Relaxed structures: amorphous SiO2/HfO2 with an oxide layer of 75% Y and 25% V

Each slab has the added oxide between SiO2 below and HfO2 above. Learned potentials melted, quenched and relaxed it. DFT then relaxed only its middle, for up to 12 steps.

A slab (Hf24O110Si24V2Y6), relaxed in r2SCAN:
166
Lattice="10.5 0 0 0 10.5 0 0 0 29" pbc="T T F"
O 3.003 5.303 5.037
O 2.218 7.992 5.071
O 0.328 6.162 5.271
O 0.389 10.054 5.308
O 3.007 0.001 5.6
O 3.948 2.685 5.591
Si 1.937 6.441 5.575
O 8.006 0.011 5.729
O 5.602 4.932 5.817
O 9.13 8.247 5.797
Si 1.809 9.397 5.833
Si 4.059 4.326 5.883
O 8.254 5.712 6.035
Si 9.542 6.713 6.149
Si 9.46 9.825 6.091
Si 3.913 1.186 6.31
O 5.473 0.71 6.466
Si 6.841 5.403 6.815
Si 6.946 0.243 6.972
O 2.064 6.485 7.201
O 3.537 4.511 7.364
O 1.465 8.93 7.396
O 6.519 6.773 7.638
O 9.767 10.467 7.582
O 10.076 6.903 7.675
O 3.166 1.264 7.755
O 6.835 9.361 7.842
O 7.665 1.368 7.923
O 7.048 4.171 7.87
Si 1.074 7.456 8.036
Si 9.141 1.09 8.598
Si 6.793 7.977 8.697
O 10.055 2.446 8.833
Si 3.448 4.705 8.981
Si 3.145 1.089 9.359
Si 6.554 4.169 9.426
O 2.258 3.736 9.483
O 4.978 4.484 9.508
O 3.199 6.219 9.62
O 0.898 7.207 9.649
O 8.02 7.724 9.693
O 5.465 8.136 9.658
O 3.638 10.07 9.832
O 1.672 1.417 9.863
Si 0.766 2.945 9.893
O 9.257 0.359 10.05
O 4.324 1.996 10.013
O 0.06 4.521 10.095
O 6.166 0.145 10.169
O 6.837 2.754 10.161
O 7.385 5.255 10.287
Si 5.046 9.508 10.391
Si 5.771 1.659 10.653
Si 0.332 5.976 10.654
Si 7.96 6.618 10.888
Si 2.824 6.834 11.083
Si 9.94 0.879 11.411
O 0.137 2.356 11.429
O 9.484 6.513 11.425
O 2.467 8.414 11.462
O 1.587 5.979 11.725
O 4.199 6.606 11.942
O 6.931 7.117 12.055
O 5.134 9.094 12.058
O 0.496 10.313 12.114
O 5.626 1.517 12.234
O 8.652 0.91 12.398
Si 5.43 7.482 12.518
Si 1.779 9.41 12.563
O 2.845 10.486 13.234
Hf 4.976 0.381 13.704
O 1.286 8.423 13.785
Si 8.232 1.211 13.905
O 7.961 2.817 14.071
O 8.32 5.552 14.052
O 5.258 7.306 14.11
O 6.977 0.326 14.437
Y 1.06 1.647 14.399
O 4.624 2.092 14.608
O 9.472 0.768 14.872
O 10.413 3.491 14.856
V 8.717 4.182 14.894
Y 3.05 7.718 14.912
Y 10.104 7.357 15.101
O 2.424 3.469 15.239
O 4.684 9.612 15.257
O 1.637 6.257 15.645
O 8.056 7.939 15.649
V 4.11 3.28 15.724
O 4.832 4.807 15.664
Y 6.528 6.385 15.677
O 9.741 5.42 16.134
O 7.644 4.29 16.293
O 1.545 1.222 16.351
Hf 1.082 4.508 16.385
Y 8.274 9.983 16.404
O 10.306 9.013 16.481
O 2.596 8.976 16.558
O 4.25 2.541 17.22
Hf 4.532 9.534 17.182
O 5.666 7.856 17.261
Hf 1.09 10.169 17.413
O 6.258 0.202 17.582
O 9.741 0.675 17.962
O 10.231 3.611 17.958
Hf 8.738 5.004 17.954
O 2.274 4.449 18.085
O 9.835 6.66 18.23
O 6.693 5.638 18.266
O 3.068 10.469 18.538
O 3.255 7.453 18.593
Y 3.154 2.243 19.111
O 7.924 8.969 19.09
Hf 6.396 7.535 19.163
Hf 9.79 2.125 19.287
O 0.896 9.138 19.35
O 8.047 3.653 19.388
Hf 3.001 5.666 19.417
Hf 6.48 0.212 19.532
Hf 9.709 7.983 19.563
O 5.1 9.119 19.572
O 4.412 4.004 19.684
Hf 2.854 8.887 19.795
Hf 6.284 4.469 19.943
O 1.124 1.641 19.968
O 8.158 1.142 20.133
O 4.93 1.308 20.108
O 4.997 6.35 20.142
O 8.097 6.575 20.138
O 1.348 6.517 20.164
O 2.977 2.701 21.724
O 6.474 2.702 21.721
O 9.976 2.704 21.721
O 2.978 7.949 21.708
O 9.984 7.95 21.705
O 6.481 7.953 21.707
O 2.979 0.174 21.912
O 6.478 0.176 21.915
O 9.981 0.176 21.909
O 2.981 5.42 21.907
O 6.479 5.423 21.899
O 9.979 5.422 21.905
Hf 1.229 1.29 22.203
Hf 4.728 1.291 22.207
Hf 8.23 1.291 22.204
Hf 1.231 6.537 22.188
Hf 4.73 6.539 22.186
Hf 8.23 6.54 22.186
Hf 2.98 3.955 23.306
Hf 6.479 3.958 23.301
Hf 9.977 3.956 23.303
Hf 2.979 9.198 23.295
Hf 6.48 9.2 23.297
Hf 9.981 9.199 23.293
O 1.225 2.656 23.678
O 4.73 2.66 23.681
O 8.227 2.662 23.677
O 1.229 5.099 23.721
O 4.731 5.104 23.721
O 8.226 5.105 23.72
O 1.229 7.901 23.663
O 4.733 7.906 23.659
O 8.232 7.907 23.659
O 1.229 10.343 23.725
O 4.726 10.347 23.73
O 8.232 10.348 23.725

A slab (Hf24O110Si24V2Y6), relaxed in r2SCAN:
166
Lattice="10.5 0 0 0 10.5 0 0 0 29" pbc="T T F"
O 0.218 3.483 5.248
O 7.656 1.917 5.322
O 2.867 2.865 5.286
O 5.545 3.432 5.253
O 0.972 0.906 5.385
O 0.403 8.743 5.441
O 8.999 10.304 5.441
O 10.279 6.094 5.559
O 8.203 4.44 5.657
Si 1.363 2.436 5.775
Si 7.058 3.302 5.87
Si 9.795 4.607 6.008
O 2.228 7.192 5.971
Si 0.024 10.211 5.963
Si 4.264 2.882 6.132
Si 7.805 0.562 6.186
Si 0.621 7.326 6.182
O 6.435 10.212 6.182
O 4.045 9.175 6.431
O 4.459 1.349 6.661
Si 3.308 7.849 6.98
Si 5.028 10.358 6.965
O 4.31 6.599 7.27
O 1.403 2.57 7.396
O 6.815 3.069 7.44
O 4.238 3.925 7.39
O 10.083 4.404 7.62
O 0.079 10.281 7.6
O 8.265 0.832 7.731
O 2.075 5.135 7.801
O 0.199 7.421 7.766
Si 3.682 5.298 8.023
Si 1.043 3.939 8.196
O 2.537 8.238 8.369
O 5.268 10.115 8.544
Si 9.358 0.05 8.652
Si 1.17 7.608 9.039
Si 6.642 3.024 9.068
O 8.678 9.253 9.324
O 6.89 1.501 9.623
O 7.705 4.058 9.643
O 3.898 5.72 9.59
O 9.997 1.054 9.755
O 5.208 3.279 9.845
O 0.922 3.791 9.793
Si 5.837 0.286 9.903
O 1.346 6.326 10.005
O 0.723 8.673 10.192
O 4.587 0.883 10.737
O 9.515 5.518 10.693
Si 0.581 5.098 10.772
Si 4.062 6.753 10.832
O 5.574 7.355 10.769
Si 8.203 9.223 10.879
O 6.716 9.882 10.918
O 3.199 8.212 11.043
Si 8.23 4.612 11.082
Si 0.002 0.659 11.24
Si 4.798 2.435 11.219
O 1.585 0.186 11.25
Si 1.834 9.067 11.324
O 8.072 7.783 11.525
O 9.273 10.136 11.712
O 6.999 5.437 11.789
O 3.494 3.038 11.936
Si 6.693 7.019 11.909
O 8.619 3.497 12.102
O 1.087 4.771 12.23
O 3.868 6.035 12.261
O 10.388 1.728 12.399
O 5.93 2.538 12.395
Y 8.057 1.695 12.899
O 1.605 8.787 12.918
Y 1.625 2.898 13.045
O 6.163 7.343 13.386
Y 4.74 4.279 13.535
Y 3.797 7.726 13.833
O 7.504 10.122 13.774
O 4.808 9.723 14.181
Si 1.326 9.661 14.348
O 1.806 0.761 14.411
O 3.055 3.427 14.692
O 8.477 5.889 14.701
O 10.324 9.653 14.834
O 4.566 6.075 14.909
V 6.377 9.82 14.911
O 8.579 1.991 15.011
O 6.391 4.083 15.13
O 2.471 8.945 15.251
O 0.647 4.647 15.437
Hf 6.495 6.309 15.358
Y 3.668 0.436 15.753
O 6.11 0.906 15.77
O 6.706 8.392 15.795
V 9.63 5.44 15.85
Y 10.012 0.776 16.191
Hf 7.173 2.638 16.279
Hf 2.263 3.794 16.468
O 8.794 4.421 16.983
O 9.787 6.713 16.95
O 0.929 2.281 17.103
O 3.697 2.289 17.072
O 6.232 6.009 17.26
O 3.224 5.222 17.409
O 4.208 9.669 17.357
O 8.632 1.864 17.66
O 10.186 9.553 17.87
O 6.29 2.602 18.239
O 7.034 9.864 18.499
O 0.823 5.379 18.597
Hf 9.375 5.656 18.717
Hf 4.367 2.494 18.89
Hf 5.19 9.402 18.928
Hf 0.88 2.162 19.121
O 7.912 7.175 19.134
O 2.519 7.644 19.136
Hf 8.712 9.16 19.15
O 1.872 0.449 19.22
O 2.443 3.35 19.23
Hf 2.616 5.63 19.199
Hf 6.236 5.913 19.17
Hf 1.248 9.068 19.207
Hf 8.05 2.493 19.416
O 7.685 4.502 19.422
O 9.886 3.59 19.66
O 4.741 4.396 19.7
O 5.055 7.507 19.715
O 4.728 0.681 19.751
O 9.534 0.681 19.825
O 10.211 7.753 19.78
O 0.954 2.33 21.365
O 6.203 2.329 21.363
O 0.955 5.83 21.366
O 6.205 5.831 21.365
O 0.955 9.329 21.365
O 6.205 9.329 21.366
O 3.676 2.328 21.559
O 8.926 2.327 21.559
O 3.676 5.826 21.56
O 8.927 5.826 21.561
O 3.677 9.325 21.561
O 8.926 9.327 21.561
Hf 4.789 0.577 21.848
Hf 10.04 0.577 21.847
Hf 4.79 4.076 21.848
Hf 10.041 4.076 21.849
Hf 4.791 7.576 21.85
Hf 10.04 7.578 21.849
Hf 2.204 2.325 22.949
Hf 7.453 2.325 22.949
Hf 7.454 9.325 22.949
Hf 2.204 5.825 22.951
Hf 7.455 5.825 22.95
Hf 2.205 9.324 22.95
O 0.908 0.579 23.322
O 6.158 0.58 23.321
O 0.908 4.079 23.323
O 6.159 4.079 23.32
O 0.908 7.58 23.325
O 6.158 7.579 23.324
O 3.35 0.575 23.371
O 8.6 0.575 23.371
O 3.35 4.075 23.374
O 8.6 4.075 23.373
O 3.349 7.573 23.373
O 8.599 7.574 23.372

A slab (Hf24O110Si24V2Y6), relaxed in r2SCAN:
166
Lattice="10.5 0 0 0 10.5 0 0 0 29" pbc="T T F"
O 1.528 5.65 5.17
O 10.086 7.745 5.269
O 4.692 8.739 5.31
O 2.846 0.21 5.418
O 0.362 1.265 5.445
O 2.357 2.89 5.371
O 7.409 8.107 5.357
O 3.949 4.829 5.794
O 2.122 8.178 5.789
O 8.904 10.155 5.838
Si 1.901 1.433 5.933
Si 2.369 4.428 5.924
Si 0.961 7.053 5.851
Si 8.849 8.543 5.99
Si 3.306 9.261 6.017
O 8.444 2.309 6.07
O 6.804 4.389 6.083
Si 5.981 8.136 6.121
Si 9.491 1.085 6.29
Si 5.364 5.053 6.564
O 5.612 6.641 6.604
Si 8.04 3.655 6.894
O 9.398 4.539 7.145
O 1.598 4.3 7.38
O 0.579 6.617 7.368
O 6.166 9.104 7.428
O 1.927 1.31 7.566
O 8.875 8.168 7.564
O 3.611 9.394 7.616
O 9.86 1.13 7.877
Si 0.256 5.11 7.883
O 5.057 4.369 7.995
O 7.438 3.297 8.371
Si 4.966 9.235 8.507
Si 0.757 1.27 8.682
Si 6.111 3.868 9.111
Si 8.867 7.945 9.195
O 5.2 0.157 9.283
O 0.346 5.042 9.469
O 1.089 0.031 9.631
O 0.822 2.583 9.59
O 8.818 6.409 9.732
O 4.724 8.147 9.662
O 10.209 8.494 9.861
O 5.552 2.672 10.015
O 6.304 5.189 10.021
O 7.649 8.669 10.022
O 3.165 1.579 10.207
Si 4.738 1.314 10.286
O 2.197 8.19 10.359
Si 0.957 9.207 10.523
Si 1.992 2.56 10.723
Si 9.854 5.501 10.656
Si 3.681 7.848 10.895
O 3.982 6.237 11.127
O 2.535 3.919 11.27
Si 5.564 5.856 11.278
O 9.02 4.316 11.39
Si 7.458 8.347 11.633
O 5.007 0.943 11.848
O 6.325 7.17 11.792
O 1.116 1.831 11.931
O 0.272 6.061 11.906
O 0.787 9.703 12.083
O 3.871 8.529 12.313
O 7.012 9.775 12.309
O 5.592 4.67 12.403
O 8.712 7.79 12.408
Y 9.454 2.701 12.738
Si 6.215 0.541 12.835
O 7.155 1.956 12.786
Si 1.184 0.526 12.962
Y 1.968 4.932 13.011
V 6.465 3.571 13.416
O 2.68 0.285 13.552
Y 9.243 6.156 13.622
O 0.066 4.084 13.91
O 0.067 1.132 13.98
O 7.816 4.33 14.018
O 5.548 0.404 14.314
Y 3.339 8.56 14.34
O 2.641 3.192 14.399
O 5.353 3.207 14.541
O 2.538 6.442 14.572
Hf 3.813 1.66 14.742
O 5.194 8.09 15.155
O 10.428 6.83 15.313
O 7.957 7.931 15.3
O 7.602 1.681 15.535
Y 0.85 2.651 15.619
O 0.342 9.453 15.712
O 2.465 0.939 16.027
Si 6.496 7.993 16.041
V 6.484 0.886 16.349
Hf 1.656 6.278 16.358
O 4.967 1.625 16.503
Hf 9.584 8.226 16.462
O 0.832 4.487 16.815
O 2.407 8.222 16.783
O 6.635 9.51 16.864
O 6.506 6.786 17.106
Hf 1.495 10.149 17.214
O 0.239 1.42 17.399
O 3.188 6.035 17.847
O 10.47 6.823 17.827
O 6.998 1.185 18.057
O 3.35 10.019 18.233
O 10.254 9.494 18.27
O 2.68 2.85 18.362
O 7.121 4.421 18.512
Y 10.241 4.551 18.749
Hf 3.393 7.99 18.681
O 8.135 8.143 18.846
Hf 6.828 6.379 19.045
Hf 6.77 9.692 19.004
Hf 10.135 1.049 19.238
Hf 3.426 4.503 19.181
O 5.421 8.169 19.154
Hf 3.529 1.303 19.277
O 9.093 2.768 19.326
Hf 6.924 2.746 19.413
O 4.919 2.923 19.512
Hf 10.172 7.807 19.534
O 1.663 8.109 19.588
O 1.575 0.618 19.758
O 1.594 5.061 19.833
O 5.079 5.581 19.823
O 8.835 5.904 19.804
O 8.477 0.103 19.869
O 5.272 0.305 19.857
O 3.38 1.623 21.423
O 6.883 1.625 21.422
O 10.38 1.624 21.421
O 3.381 6.873 21.418
O 6.881 6.875 21.42
O 10.383 6.872 21.421
O 3.383 4.346 21.618
O 6.883 4.348 21.616
O 10.385 4.347 21.617
O 3.384 9.596 21.618
O 6.883 9.598 21.617
O 10.387 9.598 21.619
Hf 1.636 0.211 21.908
Hf 5.134 0.212 21.907
Hf 8.635 0.211 21.905
Hf 1.634 5.461 21.905
Hf 5.133 5.462 21.904
Hf 8.634 5.462 21.903
Hf 3.384 2.876 23.007
Hf 6.884 2.876 23.006
Hf 10.384 2.875 23.006
Hf 3.383 8.124 23.005
Hf 6.882 8.126 23.005
Hf 10.385 8.125 23.005
O 1.631 1.583 23.378
O 5.133 1.583 23.378
O 8.634 1.579 23.378
O 1.634 4.024 23.435
O 5.134 4.024 23.432
O 8.634 4.021 23.428
O 1.636 6.833 23.375
O 5.132 6.832 23.375
O 8.632 6.83 23.375
O 1.634 9.273 23.437
O 5.133 9.273 23.433
O 8.634 9.27 23.428

A slab (Hf24O110Si24V2Y6), relaxed in r2SCAN:
166
Lattice="10.5 0 0 0 10.5 0 0 0 29" pbc="T T F"
O 2.196 9.582 5.019
O 3.457 1.497 5.158
O 4.907 9.695 5.178
O 2.229 6.995 5.304
O 3.56 4.339 5.401
O 10.252 8.343 5.534
Si 3.481 10.419 5.589
Si 1.383 8.343 5.738
O 7.583 8.795 5.789
Si 3.714 2.834 6.088
Si 2.72 5.62 6.068
O 10.402 2.577 6.299
Si 6.082 9.27 6.254
O 9.355 0.16 6.374
O 1.267 4.969 6.389
Si 9.071 9.065 6.445
O 5.261 2.635 6.608
O 6.335 0.138 7.069
Si 0.986 3.529 7.063
O 5.471 8.047 7.118
Si 9.438 1.567 7.155
O 2.467 2.821 7.185
O 3.37 10.364 7.23
O 7.912 2.169 7.308
O 3.667 6.087 7.314
O 1.453 8.596 7.344
Si 6.341 1.71 7.425
O 9.073 8.654 8.034
Si 4.519 7.212 8.127
Si 2.511 9.425 8.248
O 0.241 3.894 8.436
O 10.253 1.353 8.549
O 9.43 6.233 8.774
O 3.45 8.221 8.838
O 5.835 1.83 8.927
O 5.407 6.593 9.298
Si 9.018 7.684 9.316
O 1.729 10.302 9.327
Si 10.24 5.007 9.5
Si 0.685 0.943 9.797
O 7.703 7.465 10.192
O 10.187 8.162 10.349
O 0.911 5.814 10.373
Si 5.718 2.224 10.469
O 9.356 4.12 10.541
O 1.521 2.119 10.581
Si 6.129 7.285 10.597
O 5.737 8.879 10.686
O 4.954 3.569 10.783
O 10.142 0.41 10.947
O 7.268 2.478 10.947
Si 0.764 7.263 11.124
O 5.062 0.891 11.178
O 2.086 8.144 11.395
Si 8.388 3.394 11.603
Si 5.371 9.939 11.828
O 5.755 6.42 11.878
O 2.479 0.217 11.959
Si 2.175 1.821 12.087
Si 9.987 0.902 12.461
Y 4.578 4.649 12.528
Si 2.627 9.221 12.511
O 9.12 2.309 12.6
O 7.862 4.624 12.555
O 3.148 2.882 12.703
O 0.169 6.927 12.652
O 4.23 9.144 12.726
O 6.524 10.255 12.912
O 0.859 1.597 13.112
O 2.8 5.885 13.236
O 9.597 10.298 13.527
O 0.585 4.282 13.678
V 1.196 5.807 13.688
O 1.922 8.87 13.934
V 7.604 5.295 14.167
Si 6.464 0.332 14.415
O 6.905 1.881 14.527
O 6.01 4.979 14.535
Y 10.18 8.449 14.455
O 8.133 6.889 14.645
Y 10.202 2.612 14.835
O 4.947 0.32 15.114
O 8.458 4.14 15.123
O 0.925 6.481 15.234
O 7.323 9.795 15.286
Y 3.33 8.094 15.635
O 5.463 7.498 15.996
O 3.401 5.868 16.168
Hf 7.21 2.784 16.305
Hf 7.353 8.202 16.415
O 8.993 1.761 16.48
O 9.428 8.527 16.501
O 0.729 3.15 16.624
Si 4.855 0.594 16.731
O 1.691 8.861 16.854
O 3.869 1.795 17.161
Y 1.576 5.079 17.172
Hf 5.098 5.879 17.213
O 6.335 1.134 17.308
O 4.363 9.623 17.268
O 5.924 4.022 17.358
O 7.15 6.527 17.631
O 8.312 3.716 17.802
Hf 0.209 8.7 17.995
Hf 9.902 2.574 18.154
O 0.357 6.743 18.173
O 7.275 9.046 18.309
O 3.735 7.102 18.48
O 3.274 4.243 18.612
O 10.234 0.355 18.761
O 2.575 0.364 18.917
O 0.24 4.249 18.89
Hf 3.685 2.12 19.103
Hf 3.757 9.179 19.175
Hf 7.049 4.076 19.342
Y 6.998 0.426 19.499
O 5.685 5.664 19.521
Hf 7.178 7.3 19.474
O 4.913 0.398 19.579
O 8.515 2.447 19.942
O 8.341 5.532 19.884
Hf 3.596 5.647 19.937
Hf 10.353 5.887 19.902
O 1.707 8.831 19.921
O 5.446 2.884 20.035
O 1.819 2.31 20.139
O 9.068 7.959 20.051
O 5.412 8.251 20.122
Hf 1.057 0.358 20.153
O 1.796 6.076 20.434
O 0.091 4.299 21.693
O 3.59 4.298 21.695
O 7.093 4.3 21.694
O 0.091 9.548 21.676
O 3.588 9.547 21.675
O 7.09 9.547 21.677
O 0.093 1.776 21.884
O 3.595 1.774 21.884
O 7.094 1.776 21.886
O 0.091 7.021 21.876
O 3.593 7.022 21.878
O 7.092 7.021 21.877
Hf 1.844 2.89 22.18
Hf 5.343 2.89 22.181
Hf 8.843 2.892 22.18
Hf 1.842 8.139 22.16
Hf 5.343 8.138 22.16
Hf 8.843 8.137 22.16
Hf 0.093 0.301 23.263
Hf 3.593 0.3 23.263
Hf 7.094 0.301 23.264
Hf 0.092 5.557 23.273
Hf 3.592 5.559 23.274
Hf 7.092 5.558 23.274
O 1.84 4.266 23.649
O 5.342 4.266 23.648
O 8.841 4.266 23.649
O 1.843 9.513 23.628
O 5.341 9.513 23.627
O 8.845 9.511 23.628
O 1.844 1.452 23.7
O 5.345 1.451 23.702
O 8.843 1.45 23.702
O 1.841 6.707 23.693
O 5.342 6.708 23.695
O 8.842 6.707 23.695

A slab (Hf24O110Si24V2Y6), relaxed in r2SCAN:
166
Lattice="10.5 0 0 0 10.5 0 0 0 30" pbc="T T F"
O 2.8 1.732 5.468
O 3.78 4.45 5.562
O 2.109 9.531 5.701
O 5.702 6.305 5.816
O 2.849 6.98 5.893
Si 4.111 5.93 6.212
Si 3.501 2.99 6.251
O 8.087 7.658 6.287
Si 2.239 0.499 6.399
Si 1.842 8.138 6.542
O 0.204 7.961 6.599
O 4.866 2.257 6.741
O 8.111 5.045 6.689
Si 7.133 6.383 6.689
O 0.777 1.049 6.826
O 9.102 10.183 6.804
O 8.94 2.442 7.114
Si 9.228 8.556 7.056
Si 9.775 1.052 7.413
O 2.535 3.349 7.515
O 3.264 0.193 7.68
Si 8.142 3.76 7.714
O 4.159 5.885 7.836
O 6.579 3.515 7.992
O 2.259 8.384 8.111
Si 5.511 2.351 8.215
O 6.653 6.576 8.231
O 4.837 8.443 8.245
O 8.918 8.432 8.647
Si 3.508 9.333 8.574
Si 5.133 6.892 8.679
O 6.283 1.079 8.861
O 9.939 0.973 9.033
Si 2.794 3.078 9.084
O 8.663 4.085 9.225
O 2.027 1.644 9.326
O 4.367 2.756 9.284
Si 0.748 0.983 10.038
O 3.679 9.846 10.093
O 1.947 4.002 10.175
Si 8.477 8.586 10.186
O 4.951 6.69 10.282
Si 6.952 0.913 10.355
O 7.794 10.04 10.408
O 1.031 9.997 10.566
O 7.403 7.471 10.662
O 7.926 2.123 10.789
Si 8.358 3.71 10.757
O 9.726 8.265 11.132
O 5.623 0.869 11.297
O 0.559 1.943 11.328
Si 0.862 3.532 11.375
Si 5.977 7.374 11.364
Si 4.51 10.195 11.436
O 9.813 4.085 11.453
O 7.215 4.515 11.494
O 5.469 8.877 11.704
Si 0.539 8.986 11.751
O 1.618 7.887 12.19
O 1.452 4.037 12.78
O 3.734 10.226 12.826
O 5.854 6.804 12.867
O 10.498 9.89 12.98
Y 2.108 6.105 13.227
Y 6.521 4.809 13.437
O 4.724 3.715 13.943
Y 4.788 8.761 13.975
O 8.113 10.44 14.107
Si 9.774 10.475 14.283
Y 10.388 3.799 14.535
O 8.37 4.71 14.589
O 0.552 6.009 14.608
O 3.592 6.905 14.627
O 10.214 1.5 14.659
O 6.53 2.027 14.826
Si 7.136 0.569 15.291
Si 5.29 3.026 15.267
O 5.739 10.184 15.405
O 10.212 9.574 15.588
O 1.851 3.676 15.937
O 3.591 8.925 16.024
O 6.064 4.216 16.075
Y 0.088 7.471 16.117
O 4.219 2.243 16.237
Si 3.57 7.274 16.226
O 8.012 0.671 16.611
O 9.489 3.315 16.587
Hf 7.997 4.534 16.552
Hf 4.118 0.167 16.905
O 8.914 6.325 16.92
O 2.161 6.836 16.92
O 4.934 6.772 16.926
O 2.208 1.066 17.006
Y 10.04 1.18 16.963
V 2.567 2.998 17.221
O 5.718 0.141 18.105
O 1.05 2.67 18.324
O 3.074 4.365 18.315
O 6.932 2.531 18.538
O 0.165 7.683 18.507
O 7.312 5.126 18.562
O 3.282 9.816 18.622
O 7.179 7.722 18.657
O 3.811 1.997 18.839
Hf 5.585 6.46 18.83
O 0.201 0.041 18.873
O 0.075 5.175 18.889
Hf 1.826 6.305 18.962
Hf 8.928 6.556 19.006
O 3.681 7.054 19.115
Hf 2.043 0.956 19.179
V 6.213 1.218 19.357
O 7.659 0.411 19.911
Hf 0.286 8.998 20.139
O 9.055 2.816 20.234
Hf 3.74 3.524 20.232
Hf 0.32 3.653 20.182
Hf 7.31 3.799 20.189
Hf 7.018 9.007 20.239
Hf 3.663 8.756 20.298
O 5.326 5.004 20.363
O 8.935 8.243 20.421
O 1.793 7.73 20.467
O 5.48 7.753 20.511
O 1.961 2.442 20.644
O 5.628 2.467 20.622
O 2.042 5.029 20.635
O 8.699 5.391 20.711
O 5.295 10.294 20.667
O 1.963 10.219 20.782
O 0.151 4.004 22.338
O 3.652 4.003 22.335
O 7.152 4.002 22.337
O 0.15 9.254 22.334
O 3.652 9.252 22.335
O 7.151 9.252 22.336
O 0.151 1.28 22.532
O 3.652 1.279 22.531
O 7.152 1.28 22.533
O 0.153 6.531 22.529
O 3.652 6.53 22.533
O 7.153 6.529 22.532
Hf 1.901 0.167 22.817
Hf 5.402 0.167 22.82
Hf 8.9 0.168 22.82
Hf 1.901 5.417 22.82
Hf 5.402 5.417 22.82
Hf 8.902 5.417 22.82
Hf 0.152 2.753 23.921
Hf 3.652 2.753 23.918
Hf 7.152 2.754 23.921
Hf 0.152 8.002 23.918
Hf 3.652 8.003 23.92
Hf 7.153 8.002 23.919
O 1.901 1.606 24.343
O 5.402 1.607 24.344
O 8.902 1.608 24.345
O 1.905 4.047 24.292
O 5.398 4.048 24.293
O 8.899 4.049 24.294
O 1.901 6.857 24.345
O 5.403 6.857 24.345
O 8.904 6.856 24.345
O 1.9 9.297 24.291
O 5.401 9.297 24.293
O 8.9 9.297 24.293
